Relaxed crystal structures

Mn14FeGa (Cmmm), relaxed in r2SCAN:
{"group": "Cmmm", "cell": {"a": 6.116, "b": 8.653, "c": 8.624}, "sites": [["Mn", "2a", 0, 0, 0], ["Mn", "2b", 0.5, 0, 0], ["Mn", "4e", 0.25, 0.25, 0], ["Mn", "4f", 0.25, 0.25, 0.5], ["Mn", "8n", 0, 0.2529, 0.2556], ["Mn", "8o", 0.2541, 0, 0.2564], ["Fe", "2c", 0.5, 0, 0.5], ["Ga", "2d", 0, 0, 0.5]]}
